Relaxed structures: P-3m1 HfSe2(0001) on R-3 CrCl3(0001)

7 cells of HfSe2(0001) on 3 of CrCl3(0001), with [1-540] along [10-10]; the film is strained by +3.8% and +3.8% in the plane and −2.6% along its normal. The learned potential PET-MAD placed the film on the substrate, for up to three pairs of terminations. DFT then relaxed up to 6 Å on each side of the interface, with the rest of the substrate held and the rest of the film rigid, and the same atoms of each slab alone.

The interface (72 Cl, 24 Cr, 28 Hf and 56 Se atoms), relaxed in r2SCAN+rVV10:
180
Lattice="8.9273 5.1542 0 -8.9273 5.1542 0 0 0 57.6" pbc="T T F"
Cl -1.045 1.619 6.565
Cl -3.855 3.439 6.565
Cl 2.096 3.439 6.565
Cl -7.002 5.25 6.565
Cl -1.051 5.25 6.565
Cl 4.901 5.25 6.565
Cl -4.021 6.773 6.565
Cl 1.93 6.773 6.565
Cl -0.88 8.593 6.565
Cr 0 0 7.899
Cr -2.976 1.718 7.894
Cr 2.976 1.718 7.894
Cr -2.976 5.154 7.899
Cr 2.976 5.154 7.899
Cr 0 6.872 7.894
Cl 1.051 1.622 9.228
Cl -2.096 3.433 9.228
Cl 3.855 3.433 9.228
Cl -4.906 5.253 9.228
Cl 1.045 5.253 9.228
Cl 6.997 5.253 9.228
Cl -1.925 6.776 9.228
Cl 4.026 6.777 9.228
Cl 0.88 8.587 9.228
Cl -0.88 1.721 12.3
Cl -4.026 3.532 12.3
Cl 1.925 3.532 12.3
Cl -6.997 5.055 12.3
Cl -1.045 5.055 12.3
Cl 4.906 5.055 12.3
Cl -3.855 6.875 12.3
Cl 2.096 6.875 12.3
Cl -1.051 8.686 12.3
Cr 0 0 13.629
Cr -5.952 3.436 13.633
Cr 0 3.436 13.633
Cr 5.951 3.436 13.633
Cr -2.976 5.154 13.629
Cr 2.976 5.154 13.629
Cl 0.88 1.715 14.962
Cl -1.93 3.535 14.962
Cl 4.021 3.535 14.962
Cl -4.901 5.059 14.962
Cl 1.051 5.059 14.962
Cl 7.002 5.058 14.962
Cl -2.096 6.869 14.962
Cl 3.855 6.869 14.962
Cl 1.045 8.689 14.962
Cl -1.051 1.814 18.034
Cl -4.021 3.337 18.034
Cl 1.93 3.337 18.034
Cl -6.831 5.157 18.034
Cl -0.88 5.157 18.034
Cl 5.072 5.157 18.034
Cl -4.026 6.968 18.034
Cl 1.925 6.968 18.034
Cl -1.045 8.492 18.034
Cr -2.976 1.718 19.368
Cr 2.976 1.718 19.368
Cr -5.952 3.436 19.363
Cr 0 3.436 19.363
Cr 5.952 3.436 19.363
Cr 0 6.872 19.368
Cl 1.045 1.817 20.697
Cl -1.925 3.34 20.697
Cl 4.026 3.34 20.697
Cl -5.072 5.151 20.697
Cl 0.88 5.151 20.697
Cl 6.831 5.151 20.697
Cl -1.93 6.971 20.697
Cl 4.021 6.971 20.697
Cl 1.051 8.495 20.697
Cl -1.05 1.616 23.769
Cl -3.852 3.438 23.773
Cl 2.099 3.441 23.764
Cl -7.005 5.248 23.764
Cl -1.05 5.254 23.775
Cl 4.901 5.253 23.773
Cl -4.019 6.771 23.769
Cl 1.93 6.774 23.773
Cl -0.879 8.592 23.774
Cr -0.001 0 25.102
Cr -2.975 1.719 25.106
Cr -2.976 5.155 25.108
Cr 2.978 5.153 25.104
Cr -5.952 6.87 25.09
Cr 0.001 6.873 25.107
Cl 1.046 1.624 26.416
Cl -2.099 3.441 26.44
Cl 3.851 3.424 26.431
Cl -4.912 5.251 26.43
Cl 1.058 5.257 26.438
Cl 7.001 5.261 26.445
Cl -1.923 6.771 26.449
Cl 4.031 6.769 26.447
Cl 0.873 8.591 26.444
Se 1.272 1.47 29.897
Se -2.558 2.201 29.88
Se 3.815 4.423 29.883
Se -0.013 5.148 29.88
Se -3.829 5.888 29.879
Se 2.548 8.1 29.871
Se -1.281 8.834 29.869
Hf -0.86 0.731 31.377
Hf 1.692 3.682 31.38
Hf -2.134 4.415 31.375
Hf -5.957 5.151 31.377
Hf 4.243 6.626 31.372
Hf 0.417 7.361 31.365
Hf -3.406 8.097 31.368
Se 3.399 2.21 32.868
Se -0.435 2.944 32.87
Se -4.258 3.68 32.871
Se 5.945 5.151 32.868
Se 2.116 5.895 32.868
Se -1.706 6.629 32.865
Se 0.844 9.565 32.867
Se 1.273 1.469 35.97
Se -2.553 2.205 35.97
Se 3.824 4.414 35.97
Se -0.002 5.15 35.97
Se -3.828 5.887 35.97
Se 2.549 8.096 35.97
Se -1.277 8.832 35.97
Hf -0.85 0.737 37.459
Hf 1.701 3.682 37.459
Hf -2.125 4.418 37.459
Hf -5.951 5.155 37.459
Hf 4.252 6.627 37.459
Hf 0.426 7.364 37.459
Hf -3.4 8.1 37.459
Se 3.4 2.209 38.946
Se -0.425 2.945 38.946
Se -4.252 3.681 38.946
Se 5.951 5.154 38.946
Se 2.125 5.89 38.946
Se -1.701 6.627 38.946
Se 0.85 9.572 38.946
Se 1.273 1.469 41.997
Se -2.553 2.205 41.997
Se 3.824 4.414 41.997
Se -0.002 5.15 41.997
Se -3.828 5.887 41.997
Se 2.549 8.096 41.997
Se -1.277 8.832 41.997
Hf -0.85 0.737 43.486
Hf 1.701 3.682 43.486
Hf -2.125 4.418 43.486
Hf -5.951 5.155 43.486
Hf 4.252 6.627 43.486
Hf 0.426 7.364 43.486
Hf -3.4 8.1 43.486
Se 3.4 2.209 44.973
Se -0.425 2.945 44.973
Se -4.252 3.681 44.973
Se 5.951 5.154 44.973
Se 2.125 5.89 44.973
Se -1.701 6.627 44.973
Se 0.85 9.572 44.973
Se 1.262 1.475 48.07
Se -2.563 2.211 48.07
Se 3.813 4.42 48.07
Se -0.013 5.156 48.07
Se -3.839 5.893 48.07
Se 2.538 8.101 48.07
Se -1.288 8.838 48.07
Hf -0.863 0.736 49.556
Hf 1.688 3.681 49.556
Hf -2.138 4.417 49.556
Hf -5.964 5.154 49.556
Hf 4.239 6.626 49.556
Hf 0.413 7.362 49.556
Hf -3.413 8.099 49.556
Se 3.391 2.212 51.041
Se -0.435 2.949 51.041
Se -4.261 3.685 51.041
Se 5.942 5.158 51.041
Se 2.116 5.894 51.041
Se -1.71 6.63 51.041
Se 0.84 9.576 51.041

The strained slab of P-3m1 HfSe2(0001) alone (28 Hf and 56 Se atoms), relaxed in r2SCAN+rVV10:
84
Lattice="8.9273 5.1542 0 -8.9273 5.1542 0 0 0 34.56" pbc="T T F"
Se 1.26 1.463 6.693
Se -2.566 2.2 6.693
Se 3.811 4.408 6.692
Se -0.015 5.144 6.692
Se -3.841 5.88 6.693
Se 2.536 8.091 6.693
Se -1.29 8.826 6.692
Hf -0.868 0.727 8.188
Hf 1.684 3.672 8.188
Hf -2.142 4.409 8.19
Hf -5.969 5.146 8.19
Hf 4.235 6.617 8.188
Hf 0.41 7.353 8.188
Hf -3.417 8.09 8.186
Se 3.386 2.201 9.684
Se -0.44 2.937 9.684
Se -4.266 3.673 9.684
Se 5.936 5.146 9.684
Se 2.111 5.882 9.684
Se -1.716 6.619 9.684
Se 0.835 9.563 9.684
Se 1.277 1.467 12.774
Se -2.549 2.203 12.774
Se 3.827 4.412 12.774
Se 0.001 5.149 12.774
Se -3.825 5.885 12.774
Se 2.552 8.094 12.774
Se -1.274 8.83 12.774
Hf -0.846 0.735 14.263
Hf 1.704 3.68 14.263
Hf -2.122 4.417 14.263
Hf -5.948 5.153 14.263
Hf 4.255 6.625 14.263
Hf 0.429 7.362 14.263
Hf -3.397 8.098 14.263
Se 3.404 2.207 15.75
Se -0.422 2.943 15.75
Se -4.248 3.679 15.75
Se 5.954 5.152 15.75
Se 2.128 5.888 15.75
Se -1.698 6.625 15.75
Se 0.853 9.57 15.75
Se 1.277 1.467 18.8
Se -2.549 2.203 18.8
Se 3.827 4.412 18.8
Se 0.001 5.149 18.8
Se -3.825 5.885 18.8
Se 2.552 8.094 18.8
Se -1.274 8.83 18.8
Hf -0.846 0.735 20.29
Hf 1.704 3.68 20.29
Hf -2.122 4.417 20.29
Hf -5.948 5.153 20.29
Hf 4.255 6.625 20.29
Hf 0.429 7.362 20.29
Hf -3.397 8.098 20.29
Se 3.404 2.207 21.777
Se -0.422 2.943 21.777
Se -4.248 3.679 21.777
Se 5.954 5.152 21.777
Se 2.128 5.888 21.777
Se -1.698 6.625 21.777
Se 0.853 9.57 21.777
Se 1.266 1.473 24.873
Se -2.56 2.209 24.873
Se 3.816 4.418 24.873
Se -0.01 5.154 24.873
Se -3.836 5.891 24.873
Se 2.541 8.1 24.873
Se -1.285 8.836 24.873
Hf -0.859 0.734 26.359
Hf 1.691 3.679 26.359
Hf -2.135 4.415 26.359
Hf -5.961 5.152 26.359
Hf 4.242 6.624 26.359
Hf 0.416 7.361 26.359
Hf -3.41 8.097 26.359
Se 3.394 2.211 27.844
Se -0.432 2.947 27.844
Se -4.258 3.683 27.844
Se 5.945 5.156 27.844
Se 2.119 5.892 27.844
Se -1.707 6.629 27.844
Se 0.844 9.574 27.844
